Relaxed structures from a DFT study of the Ti-terminated rock-salt TiN(111) / hcp Ru(0001) junction

They can include metastable forms and reference structures, such as a clean host or a free molecule. Learned potentials proposed many of the starting structures, and made any amorphous part.

The stack (N28Ru45Ti35), relaxed in r2SCAN under constraints:
108
Lattice="8.0153 0 0 -4.0077 6.9415 0 0 0 34" pbc="T T F"
Ti 0 0 6.5
Ti 5.153 0.992 6.5
Ti 2.29 1.983 6.5
Ti -0.573 2.975 6.5
Ti 4.58 3.967 6.5
Ti 1.718 4.958 6.5
Ti -1.145 5.95 6.5
N 1.718 0.331 7.712
N 6.87 1.322 7.712
N 4.008 2.314 7.712
N 1.145 3.305 7.712
N -1.718 4.297 7.712
N 3.435 5.289 7.712
N 0.573 6.28 7.712
Ti 3.435 0.661 8.924
Ti 0.573 1.653 8.924
Ti 5.725 2.644 8.924
Ti 2.863 3.636 8.924
Ti 0 4.628 8.924
Ti -2.863 5.619 8.924
Ti 2.29 6.611 8.924
N 0 0 10.136
N 5.153 0.992 10.136
N 2.29 1.983 10.136
N -0.573 2.975 10.136
N 4.58 3.967 10.136
N 1.718 4.958 10.136
N -1.145 5.95 10.136
Ti 1.719 0.331 11.366
Ti 6.879 1.321 11.36
Ti 4.004 2.307 11.361
Ti 1.137 3.311 11.365
Ti -1.721 4.305 11.362
Ti 3.436 5.279 11.365
Ti 0.582 6.287 11.365
N 5.727 2.644 12.546
N 3.437 0.661 12.555
N 0.573 1.653 12.554
N 2.862 3.634 12.556
N 0.001 4.629 12.555
N -2.863 5.617 12.554
N 2.293 6.611 12.556
Ti 5.152 0.993 13.789
Ti 2.287 1.983 13.769
Ti -0.57 2.973 13.793
Ti 4.581 3.966 13.792
Ti 1.718 4.96 13.8
Ti -1.142 5.951 13.769
Ti -4.002 6.937 13.772
N 1.719 0.326 15.016
N 6.876 1.336 14.979
N 4.018 2.308 14.983
N 1.117 3.329 15.011
N -1.725 4.287 14.976
N 3.428 5.253 15.019
N 0.609 6.293 15.018
Ti 3.446 0.653 16.149
Ti 5.729 2.643 16.146
Ti 2.834 3.538 16.144
Ti -0.072 4.693 16.148
Ti 2.392 6.646 16.146
Ti 0.578 1.663 16.16
Ti -2.868 5.604 16.158
Ru -0.91 1.805 18.361
Ru 1.827 1.816 18.365
Ru 4.429 1.837 18.353
Ru 0.505 4.082 18.414
Ru -2.208 4.153 18.364
Ru 3.141 4.213 18.436
Ru -0.934 6.42 18.364
Ru 1.697 6.428 18.435
Ru -3.588 6.51 18.366
Ru 1.777 0.285 20.523
Ru 4.435 0.297 20.546
Ru 7.102 0.285 20.544
Ru 0.435 2.581 20.543
Ru 3.119 2.615 20.539
Ru 5.784 2.602 20.535
Ru -0.881 4.899 20.539
Ru 1.779 4.911 20.561
Ru 4.468 4.921 20.552
Ru -0.896 1.826 22.667
Ru 1.783 1.823 22.663
Ru 4.451 1.828 22.666
Ru -2.227 4.138 22.668
Ru 0.443 4.13 22.677
Ru 3.122 4.143 22.681
Ru -0.899 6.449 22.664
Ru -3.566 6.461 22.666
Ru 1.77 6.457 22.681
Ru 1.779 0.279 24.818
Ru 4.451 0.279 24.818
Ru 7.122 0.279 24.818
Ru 0.443 2.593 24.818
Ru 3.115 2.593 24.818
Ru 5.787 2.593 24.818
Ru -0.893 4.907 24.818
Ru 1.779 4.907 24.818
Ru 4.451 4.907 24.818
Ru -0.893 1.821 26.963
Ru 1.779 1.821 26.963
Ru 4.451 1.821 26.963
Ru -2.229 4.135 26.963
Ru 0.443 4.135 26.963
Ru 3.115 4.135 26.963
Ru -3.565 6.449 26.963
Ru -0.893 6.449 26.963
Ru 1.779 6.449 26.963

The stack (N28Ru45Ti35), relaxed in r2SCAN under constraints:
108
Lattice="8.0153 0 0 -4.0077 6.9415 0 0 0 34" pbc="T T F"
Ti 0 0 6.5
Ti 5.153 0.992 6.5
Ti 2.29 1.983 6.5
Ti -0.573 2.975 6.5
Ti 4.58 3.967 6.5
Ti 1.718 4.958 6.5
Ti -1.145 5.95 6.5
N 1.718 0.331 7.712
N 6.87 1.322 7.712
N 4.008 2.314 7.712
N 1.145 3.305 7.712
N -1.718 4.297 7.712
N 3.435 5.289 7.712
N 0.573 6.28 7.712
Ti 3.435 0.661 8.924
Ti 0.573 1.653 8.924
Ti 5.725 2.644 8.924
Ti 2.863 3.636 8.924
Ti 0 4.628 8.924
Ti -2.863 5.619 8.924
Ti 2.29 6.611 8.924
N 0 0 10.136
N 5.153 0.992 10.136
N 2.29 1.983 10.136
N -0.573 2.975 10.136
N 4.58 3.967 10.136
N 1.718 4.958 10.136
N -1.145 5.95 10.136
Ti 1.718 0.331 11.366
Ti 6.87 1.33 11.364
Ti 4.015 2.311 11.364
Ti 1.148 3.302 11.362
Ti -1.724 4.293 11.365
Ti 3.436 5.294 11.363
Ti 0.568 6.28 11.363
N 2.293 6.611 12.55
N 3.436 0.658 12.558
N 0.575 1.656 12.558
N 5.725 2.645 12.556
N 2.861 3.635 12.55
N 0 4.631 12.55
N -2.866 5.621 12.558
Ti -0.001 0.014 13.789
Ti 5.158 0.987 13.771
Ti 2.302 1.979 13.789
Ti -0.571 2.983 13.77
Ti 4.573 3.966 13.77
Ti 1.717 4.959 13.801
Ti -1.156 5.943 13.789
N 1.717 0.332 15.028
N 6.891 1.334 15.018
N 4.007 2.291 15.017
N 1.168 3.328 14.978
N -1.737 4.31 15.017
N 3.405 5.298 14.978
N 0.58 6.251 14.978
Ti 3.47 0.59 16.148
Ti 0.616 1.72 16.147
Ti 5.725 2.645 16.124
Ti -2.942 5.625 16.148
Ti 2.895 3.641 16.164
Ti -0.012 4.599 16.164
Ti 2.27 6.636 16.164
Ru 0.341 1.036 18.423
Ru 5.694 1.121 18.357
Ru 3.014 1.179 18.421
Ru -0.951 3.383 18.355
Ru 1.663 3.409 18.378
Ru 4.422 3.439 18.354
Ru -2.204 5.733 18.421
Ru 3.094 5.692 18.379
Ru 0.401 5.787 18.381
Ru -0.955 1.875 20.532
Ru 4.389 1.884 20.532
Ru -2.283 4.193 20.531
Ru 0.379 4.209 20.541
Ru 3.044 4.181 20.54
Ru 1.737 6.502 20.539
Ru 1.696 1.882 20.564
Ru -3.614 6.486 20.564
Ru -0.939 6.527 20.564
Ru 0.375 1.1 22.683
Ru 3.055 1.117 22.683
Ru 5.724 1.107 22.665
Ru -0.952 3.417 22.665
Ru 1.715 3.424 22.671
Ru 4.394 3.422 22.665
Ru -2.279 5.729 22.682
Ru 0.389 5.737 22.671
Ru 3.056 5.727 22.671
Ru -0.952 1.874 24.82
Ru 1.72 1.874 24.82
Ru 4.392 1.874 24.82
Ru -2.288 4.188 24.82
Ru 0.384 4.188 24.82
Ru 3.056 4.188 24.82
Ru -3.624 6.502 24.82
Ru -0.952 6.502 24.82
Ru 1.72 6.502 24.82
Ru 0.384 1.103 26.965
Ru 3.056 1.103 26.965
Ru 5.728 1.103 26.965
Ru -0.952 3.417 26.965
Ru 1.72 3.417 26.965
Ru 4.392 3.417 26.965
Ru -2.288 5.73 26.965
Ru 0.384 5.73 26.965
Ru 3.056 5.73 26.965

The stack (N28Ru45Ti35), relaxed in r2SCAN under constraints:
108
Lattice="8.0153 0 0 -4.0077 6.9415 0 0 0 34" pbc="T T F"
Ti 0 0 6.5
Ti 5.153 0.992 6.5
Ti 2.29 1.983 6.5
Ti -0.573 2.975 6.5
Ti 4.58 3.967 6.5
Ti 1.718 4.958 6.5
Ti -1.145 5.95 6.5
N 1.718 0.331 7.712
N 6.87 1.322 7.712
N 4.008 2.314 7.712
N 1.145 3.305 7.712
N -1.718 4.297 7.712
N 3.435 5.289 7.712
N 0.573 6.28 7.712
Ti 3.435 0.661 8.924
Ti 0.573 1.653 8.924
Ti 5.725 2.644 8.924
Ti 2.863 3.636 8.924
Ti 0 4.628 8.924
Ti -2.863 5.619 8.924
Ti 2.29 6.611 8.924
N 0 0 10.136
N 5.153 0.992 10.136
N 2.29 1.983 10.136
N -0.573 2.975 10.136
N 4.58 3.967 10.136
N 1.718 4.958 10.136
N -1.145 5.95 10.136
Ti 1.71 0.334 11.366
Ti 6.871 1.329 11.361
Ti 4.011 2.305 11.365
Ti 1.153 3.308 11.363
Ti -1.721 4.298 11.369
Ti 3.44 5.291 11.365
Ti 0.57 6.28 11.362
N 2.292 6.612 12.548
N 3.435 0.66 12.558
N 0.574 1.656 12.559
N 5.725 2.646 12.553
N 2.863 3.635 12.553
N 0 4.629 12.552
N -2.862 5.622 12.556
Ti 0.003 0.003 13.783
Ti 5.161 0.994 13.781
Ti 2.299 1.981 13.791
Ti -0.571 2.98 13.773
Ti 4.575 3.968 13.772
Ti 1.714 4.956 13.795
Ti -1.151 5.949 13.778
N 1.703 0.348 15.034
N 6.88 1.326 14.999
N 4.011 2.281 15.017
N 1.173 3.333 14.999
N -1.73 4.305 15.01
N 3.417 5.297 14.977
N 0.586 6.261 14.978
Ti 3.451 0.568 16.147
Ti 0.546 1.742 16.141
Ti 2.939 3.646 16.15
Ti 2.285 6.627 16.125
Ti 5.719 2.654 16.159
Ti -0.024 4.611 16.175
Ti -2.898 5.616 16.161
Ru 5.965 1.13 18.344
Ru -0.667 3.407 18.347
Ru 4.655 3.517 18.344
Ru 0.665 1.066 18.439
Ru 1.94 3.467 18.404
Ru -1.917 5.801 18.362
Ru 0.698 5.803 18.387
Ru 3.328 5.76 18.384
Ru 3.303 1.21 18.451
Ru 4.658 0.39 20.537
Ru 7.328 0.375 20.536
Ru 5.995 2.698 20.525
Ru -0.67 4.987 20.541
Ru 1.996 5.002 20.521
Ru 4.687 5.011 20.542
Ru 2.004 0.374 20.568
Ru 0.65 2.676 20.556
Ru 3.334 2.712 20.562
Ru 0.656 1.145 22.682
Ru 3.336 1.159 22.685
Ru 6.004 1.154 22.666
Ru -0.679 3.462 22.669
Ru 1.991 3.469 22.673
Ru 4.671 3.469 22.671
Ru -2.004 5.773 22.672
Ru 0.663 5.781 22.664
Ru 3.332 5.776 22.663
Ru 1.997 0.384 24.818
Ru 4.669 0.384 24.818
Ru 7.341 0.384 24.818
Ru 0.661 2.698 24.818
Ru 3.333 2.698 24.818
Ru 6.005 2.698 24.818
Ru -0.675 5.012 24.818
Ru 1.997 5.012 24.818
Ru 4.669 5.012 24.818
Ru 0.661 1.155 26.963
Ru 3.333 1.155 26.963
Ru 6.005 1.155 26.963
Ru -0.675 3.469 26.963
Ru 1.997 3.469 26.963
Ru 4.669 3.469 26.963
Ru -2.011 5.783 26.963
Ru 0.661 5.783 26.963
Ru 3.333 5.783 26.963

The stack (N28Ru45Ti35), relaxed in r2SCAN under constraints:
108
Lattice="8.0153 0 0 -4.0077 6.9415 0 0 0 34" pbc="T T F"
Ti 0 0 6.5
Ti 5.153 0.992 6.5
Ti 2.29 1.983 6.5
Ti -0.573 2.975 6.5
Ti 4.58 3.967 6.5
Ti 1.718 4.958 6.5
Ti -1.145 5.95 6.5
N 1.718 0.331 7.712
N 6.87 1.322 7.712
N 4.008 2.314 7.712
N 1.145 3.305 7.712
N -1.718 4.297 7.712
N 3.435 5.289 7.712
N 0.573 6.28 7.712
Ti 3.435 0.661 8.924
Ti 0.573 1.653 8.924
Ti 5.725 2.644 8.924
Ti 2.863 3.636 8.924
Ti 0 4.628 8.924
Ti -2.863 5.619 8.924
Ti 2.29 6.611 8.924
N 0 0 10.136
N 5.153 0.992 10.136
N 2.29 1.983 10.136
N -0.573 2.975 10.136
N 4.58 3.967 10.136
N 1.718 4.958 10.136
N -1.145 5.95 10.136
Ti 1.721 0.337 11.364
Ti 6.873 1.317 11.364
Ti 4.012 2.313 11.365
Ti 1.138 3.306 11.365
Ti -1.718 4.302 11.365
Ti 3.432 5.288 11.366
Ti 0.572 6.281 11.37
N 3.436 0.664 12.559
N 0.572 1.653 12.554
N 5.725 2.643 12.552
N 2.861 3.637 12.552
N -0.003 4.628 12.559
N -2.861 5.621 12.552
N 2.291 6.61 12.559
Ti 5.162 0.988 13.781
Ti 2.291 1.992 13.775
Ti -0.58 2.973 13.773
Ti 4.579 3.967 13.796
Ti 1.709 4.954 13.78
Ti -1.146 5.959 13.781
Ti -4.002 6.938 13.775
N 1.737 0.345 15.005
N 6.871 1.299 15.005
N 4.029 2.34 14.981
N 1.123 3.317 15.005
N -1.75 4.304 14.981
N 3.446 5.259 14.98
N 0.571 6.282 15.033
Ti 3.462 0.733 16.155
Ti 0.571 1.653 16.162
Ti 5.771 2.634 16.164
Ti 2.828 3.604 16.165
Ti -0.074 4.617 16.156
Ti -2.876 5.664 16.163
Ti 2.335 6.549 16.157
Ru 0.524 0.104 18.313
Ru 1.951 2.383 18.311
Ru -0.736 2.482 18.313
Ru 3.219 0.004 18.385
Ru 5.843 0.199 18.384
Ru 4.533 2.45 18.368
Ru -2.084 4.686 18.368
Ru 0.694 4.769 18.38
Ru 3.3 4.776 18.369
Ru 3.236 1.625 20.55
Ru 0.578 1.654 20.523
Ru -0.724 3.97 20.549
Ru 4.588 3.968 20.518
Ru 3.233 6.31 20.547
Ru 5.928 1.686 20.556
Ru 1.939 3.948 20.554
Ru -2.121 6.27 20.555
Ru 0.58 6.283 20.564
Ru 1.91 0.882 22.712
Ru 4.584 0.889 22.72
Ru 7.259 0.892 22.711
Ru 0.585 3.197 22.711
Ru 3.251 3.199 22.715
Ru 5.925 3.201 22.714
Ru -0.757 5.509 22.719
Ru 1.92 5.514 22.719
Ru 4.586 5.514 22.715
Ru 0.58 1.654 24.836
Ru 3.251 1.654 24.836
Ru 5.923 1.654 24.836
Ru -0.756 3.968 24.836
Ru 1.916 3.968 24.836
Ru 4.587 3.968 24.836
Ru -2.092 6.282 24.836
Ru 0.58 6.282 24.836
Ru 3.251 6.282 24.836
Ru 1.916 0.883 26.981
Ru 4.587 0.883 26.981
Ru 7.259 0.883 26.981
Ru 0.58 3.197 26.981
Ru 3.251 3.197 26.981
Ru 5.923 3.197 26.981
Ru -0.756 5.511 26.981
Ru 1.916 5.511 26.981
Ru 4.587 5.511 26.981

The stack (N28Ru45Ti35, net moment 6.1 μB), relaxed in r2SCAN under constraints:
108
Lattice="8.0153 0 0 -4.0077 6.9415 0 0 0 34" pbc="T T F"
Ti 0 0 6.5
Ti 5.153 0.992 6.5
Ti 2.29 1.983 6.5
Ti -0.573 2.975 6.5
Ti 4.58 3.967 6.5
Ti 1.718 4.958 6.5
Ti -1.145 5.95 6.5
N 1.718 0.331 7.712
N 6.87 1.322 7.712
N 4.008 2.314 7.712
N 1.145 3.305 7.712
N -1.718 4.297 7.712
N 3.435 5.289 7.712
N 0.573 6.28 7.712
Ti 3.435 0.661 8.924
Ti 0.573 1.653 8.924
Ti 5.725 2.644 8.924
Ti 2.863 3.636 8.924
Ti 0 4.628 8.924
Ti -2.863 5.619 8.924
Ti 2.29 6.611 8.924
N 0 0 10.136
N 5.153 0.992 10.136
N 2.29 1.983 10.136
N -0.573 2.975 10.136
N 4.58 3.967 10.136
N 1.718 4.958 10.136
N -1.145 5.95 10.136
Ti 1.709 0.334 11.369
Ti 6.869 1.329 11.364
Ti 4.01 2.304 11.367
Ti 1.152 3.308 11.366
Ti -1.721 4.297 11.372
Ti 3.439 5.291 11.367
Ti 0.57 6.279 11.366
N 3.434 0.659 12.564
N 0.573 1.656 12.565
N 5.724 2.645 12.559
N 2.862 3.634 12.559
N -0.001 4.628 12.558
N -2.863 5.621 12.562
N 2.29 6.611 12.554
Ti 0.001 0.002 13.788
Ti 5.16 0.993 13.785
Ti 2.298 1.98 13.796
Ti -0.572 2.979 13.778
Ti 4.573 3.967 13.777
Ti 1.712 4.955 13.799
Ti -1.152 5.948 13.783
N 1.701 0.346 15.037
N 6.878 1.325 15.003
N 4.009 2.28 15.02
N 1.171 3.331 15.002
N -1.732 4.304 15.013
N 3.415 5.296 14.98
N 0.584 6.259 14.982
Ti 0.544 1.74 16.146
Ti 2.283 6.626 16.132
Ti 3.449 0.566 16.153
Ti 5.716 2.653 16.166
Ti 2.935 3.644 16.156
Ti -0.027 4.61 16.182
Ti -2.902 5.614 16.167
Ru 0.656 1.06 18.444
Ru 5.956 1.126 18.351
Ru -0.676 3.403 18.354
Ru 1.931 3.462 18.41
Ru 4.647 3.512 18.351
Ru -1.925 5.797 18.369
Ru 0.69 5.799 18.394
Ru 3.319 5.754 18.391
Ru 3.294 1.206 18.458
Ru 4.648 0.385 20.544
Ru 7.318 0.37 20.543
Ru 5.986 2.693 20.531
Ru -0.68 4.982 20.548
Ru 1.986 4.997 20.528
Ru 4.677 5.006 20.549
Ru 1.993 0.369 20.575
Ru 0.64 2.67 20.563
Ru 3.324 2.707 20.569
Ru 0.645 1.14 22.689
Ru 5.993 1.148 22.672
Ru 3.325 1.153 22.692
Ru -0.69 3.456 22.676
Ru 1.98 3.463 22.68
Ru 4.66 3.463 22.678
Ru -2.015 5.768 22.679
Ru 0.652 5.776 22.67
Ru 3.322 5.77 22.67
Ru 1.985 0.378 24.826
Ru 4.657 0.378 24.826
Ru 7.329 0.378 24.826
Ru 0.649 2.692 24.826
Ru 3.321 2.692 24.826
Ru 5.993 2.692 24.826
Ru -0.687 5.006 24.826
Ru 1.985 5.006 24.826
Ru 4.657 5.006 24.826
Ru 0.649 1.149 26.971
Ru 3.321 1.149 26.971
Ru 5.993 1.149 26.971
Ru -0.687 3.463 26.971
Ru 1.985 3.463 26.971
Ru 4.657 3.463 26.971
Ru -2.023 5.777 26.971
Ru 0.649 5.777 26.971
Ru 3.321 5.777 26.971

The stack (N28Ru45Ti35, net moment 6.1 μB), relaxed in r2SCAN under constraints:
108
Lattice="8.0153 0 0 -4.0077 6.9415 0 0 0 34" pbc="T T F"
Ti 0 0 6.5
Ti 5.153 0.992 6.5
Ti 2.29 1.983 6.5
Ti -0.573 2.975 6.5
Ti 4.58 3.967 6.5
Ti 1.718 4.958 6.5
Ti -1.145 5.95 6.5
N 1.718 0.331 7.712
N 6.87 1.322 7.712
N 4.008 2.314 7.712
N 1.145 3.305 7.712
N -1.718 4.297 7.712
N 3.435 5.289 7.712
N 0.573 6.28 7.712
Ti 3.435 0.661 8.924
Ti 0.573 1.653 8.924
Ti 5.725 2.644 8.924
Ti 2.863 3.636 8.924
Ti 0 4.628 8.924
Ti -2.863 5.619 8.924
Ti 2.29 6.611 8.924
N 0 0 10.136
N 5.153 0.992 10.136
N 2.29 1.983 10.136
N -0.573 2.975 10.136
N 4.58 3.967 10.136
N 1.718 4.958 10.136
N -1.145 5.95 10.136
Ti 1.718 0.331 11.37
Ti 6.877 1.322 11.363
Ti 4.004 2.307 11.364
Ti 1.137 3.311 11.368
Ti -1.722 4.304 11.365
Ti 3.435 5.28 11.368
Ti 0.581 6.287 11.367
N 3.436 0.661 12.561
N 0.571 1.654 12.56
N 5.725 2.645 12.552
N 2.861 3.635 12.562
N 0 4.63 12.561
N -2.864 5.618 12.561
N 2.292 6.612 12.563
Ti 5.15 0.994 13.794
Ti 2.285 1.984 13.775
Ti -0.571 2.974 13.797
Ti 4.58 3.967 13.797
Ti 1.717 4.961 13.805
Ti -1.143 5.952 13.774
Ti -4.004 6.938 13.777
N 1.717 0.328 15.019
N 6.874 1.337 14.983
N 4.016 2.31 14.987
N 1.115 3.33 15.015
N -1.727 4.289 14.98
N 3.426 5.255 15.023
N 0.607 6.294 15.022
Ti 2.832 3.54 16.15
Ti 3.443 0.655 16.156
Ti 0.576 1.665 16.166
Ti 5.726 2.645 16.153
Ti -0.075 4.695 16.154
Ti -2.871 5.606 16.164
Ti 2.39 6.648 16.153
Ru -0.916 1.811 18.368
Ru 1.82 1.822 18.372
Ru 4.422 1.844 18.361
Ru 0.498 4.088 18.421
Ru -2.215 4.159 18.371
Ru 3.134 4.219 18.442
Ru -0.94 6.426 18.37
Ru 1.69 6.435 18.442
Ru -3.595 6.516 18.373
Ru 1.769 0.293 20.53
Ru 3.112 2.622 20.546
Ru 5.776 2.609 20.541
Ru -0.889 4.906 20.546
Ru 4.428 0.304 20.553
Ru 7.095 0.292 20.55
Ru 0.427 2.588 20.55
Ru 1.772 4.918 20.568
Ru 4.461 4.928 20.559
Ru -0.905 1.833 22.674
Ru 1.775 1.831 22.67
Ru 4.442 1.836 22.673
Ru -2.235 4.146 22.675
Ru 0.434 4.138 22.684
Ru 3.113 4.151 22.688
Ru -3.575 6.469 22.672
Ru -0.908 6.457 22.671
Ru 1.761 6.464 22.688
Ru 1.769 0.288 24.825
Ru 4.441 0.288 24.825
Ru 7.113 0.288 24.825
Ru 0.433 2.601 24.825
Ru 3.105 2.601 24.825
Ru 5.777 2.601 24.825
Ru -0.902 4.915 24.825
Ru 1.769 4.915 24.825
Ru 4.441 4.915 24.825
Ru -0.902 1.83 26.969
Ru 1.769 1.83 26.969
Ru 4.441 1.83 26.969
Ru -2.238 4.144 26.969
Ru 0.433 4.144 26.969
Ru 3.105 4.144 26.969
Ru -3.574 6.458 26.969
Ru -0.902 6.458 26.969
Ru 1.769 6.458 26.969

One of the parted halves (N28Ti35), relaxed in r2SCAN with the first 28 atoms held:
63
Lattice="8.0153 0 0 -4.0077 6.9415 0 0 0 34" pbc="T T F"
Ti 0 0 6.5
Ti 5.153 0.992 6.5
Ti 2.29 1.983 6.5
Ti -0.573 2.975 6.5
Ti 4.58 3.967 6.5
Ti 1.718 4.958 6.5
Ti -1.145 5.95 6.5
N 1.718 0.331 7.712
N 6.87 1.322 7.712
N 4.008 2.314 7.712
N 1.145 3.305 7.712
N -1.718 4.297 7.712
N 3.435 5.289 7.712
N 0.573 6.28 7.712
Ti 3.435 0.661 8.924
Ti 0.573 1.653 8.924
Ti 5.725 2.644 8.924
Ti 2.863 3.636 8.924
Ti 0 4.628 8.924
Ti -2.863 5.619 8.924
Ti 2.29 6.611 8.924
N 0 0 10.136
N 5.153 0.992 10.136
N 2.29 1.983 10.136
N -0.573 2.975 10.136
N 4.58 3.967 10.136
N 1.718 4.958 10.136
N -1.145 5.95 10.136
Ti 1.718 0.331 11.358
Ti 6.87 1.322 11.358
Ti 4.008 2.314 11.358
Ti 1.145 3.306 11.358
Ti -1.717 4.297 11.358
Ti 3.435 5.289 11.358
Ti 0.573 6.281 11.358
N 3.435 0.661 12.544
N 0.573 1.653 12.544
N 5.725 2.645 12.544
N 2.863 3.636 12.544
N 0 4.628 12.544
N -2.863 5.619 12.544
N 2.29 6.611 12.544
Ti 0 0 13.777
Ti 5.153 0.992 13.777
Ti 2.29 1.984 13.777
Ti -0.572 2.975 13.777
Ti 4.58 3.967 13.777
Ti 1.718 4.958 13.777
Ti -1.145 5.95 13.777
N 1.717 0.33 15.023
N 6.87 1.322 15.023
N 4.008 2.314 15.023
N 1.145 3.305 15.023
N -1.718 4.297 15.023
N 3.435 5.289 15.023
N 0.572 6.28 15.024
Ti 3.435 0.66 16.078
Ti 0.572 1.651 16.078
Ti 5.725 2.643 16.078
Ti 2.862 3.635 16.078
Ti 0 4.626 16.078
Ti -2.863 5.618 16.078
Ti 2.29 6.61 16.078

One of the parted halves (N28Ti35, net moment 12.9 μB), relaxed in r2SCAN with the first 28 atoms held:
63
Lattice="8.0153 0 0 -4.0077 6.9415 0 0 0 34" pbc="T T F"
Ti 0 0 6.5
Ti 5.153 0.992 6.5
Ti 2.29 1.983 6.5
Ti -0.573 2.975 6.5
Ti 4.58 3.967 6.5
Ti 1.718 4.958 6.5
Ti -1.145 5.95 6.5
N 1.718 0.331 7.712
N 6.87 1.322 7.712
N 4.008 2.314 7.712
N 1.145 3.305 7.712
N -1.718 4.297 7.712
N 3.435 5.289 7.712
N 0.573 6.28 7.712
Ti 3.435 0.661 8.924
Ti 0.573 1.653 8.924
Ti 5.725 2.644 8.924
Ti 2.863 3.636 8.924
Ti 0 4.628 8.924
Ti -2.863 5.619 8.924
Ti 2.29 6.611 8.924
N 0 0 10.136
N 5.153 0.992 10.136
N 2.29 1.983 10.136
N -0.573 2.975 10.136
N 4.58 3.967 10.136
N 1.718 4.958 10.136
N -1.145 5.95 10.136
Ti 1.718 0.331 11.354
Ti 6.87 1.323 11.354
Ti 4.007 2.314 11.354
Ti 1.145 3.306 11.354
Ti -1.718 4.297 11.354
Ti 3.435 5.289 11.354
Ti 0.573 6.281 11.354
N 3.435 0.662 12.563
N 0.572 1.653 12.563
N 5.725 2.645 12.563
N 2.862 3.637 12.563
N 0 4.628 12.563
N -2.863 5.62 12.563
N 2.29 6.612 12.563
Ti -0.001 0.001 13.799
Ti 5.152 0.993 13.799
Ti 2.29 1.984 13.8
Ti -0.573 2.976 13.8
Ti 4.58 3.967 13.799
Ti 1.718 4.959 13.799
Ti -1.145 5.951 13.799
N 1.717 0.331 15.021
N 6.87 1.323 15.021
N 4.007 2.314 15.021
N 1.144 3.306 15.021
N -1.718 4.298 15.02
N 3.435 5.289 15.021
N 0.572 6.281 15.02
Ti 3.434 0.661 16.117
Ti 0.572 1.653 16.117
Ti 5.724 2.645 16.117
Ti 2.861 3.637 16.117
Ti -0.001 4.629 16.117
Ti -2.863 5.62 16.117
Ti 2.289 6.612 16.117

One of the parted halves (Ru45), relaxed in r2SCAN with the first 18 atoms held:
45
Lattice="8.0153 0 0 -4.0077 6.9415 0 0 0 34" pbc="T T F"
Ru 1.985 0.378 24.826
Ru 4.657 0.378 24.826
Ru 7.329 0.378 24.826
Ru 0.649 2.692 24.826
Ru 3.321 2.692 24.826
Ru 5.993 2.692 24.826
Ru -0.687 5.006 24.826
Ru 1.985 5.006 24.826
Ru 4.657 5.006 24.826
Ru 0.649 1.149 26.971
Ru 3.321 1.149 26.971
Ru 5.993 1.149 26.971
Ru -0.687 3.463 26.971
Ru 1.985 3.463 26.971
Ru 4.657 3.463 26.971
Ru -2.023 5.777 26.971
Ru 0.649 5.777 26.971
Ru 3.321 5.777 26.971
Ru 0.649 1.147 18.452
Ru 3.321 1.147 18.453
Ru 5.993 1.147 18.452
Ru -0.686 3.461 18.452
Ru 1.985 3.461 18.452
Ru 4.657 3.461 18.453
Ru -2.023 5.775 18.452
Ru 0.649 5.775 18.453
Ru 3.321 5.774 18.453
Ru 1.985 0.377 20.522
Ru 4.657 0.377 20.522
Ru 7.329 0.377 20.522
Ru 0.649 2.691 20.522
Ru 3.321 2.691 20.522
Ru 5.993 2.691 20.522
Ru -0.687 5.005 20.522
Ru 1.985 5.005 20.522
Ru 4.657 5.005 20.522
Ru 0.649 1.144 22.682
Ru 3.321 1.143 22.682
Ru 5.993 1.144 22.682
Ru -0.687 3.457 22.682
Ru 1.985 3.457 22.682
Ru 4.657 3.457 22.682
Ru -2.023 5.771 22.682
Ru 0.649 5.771 22.682
Ru 3.321 5.771 22.682
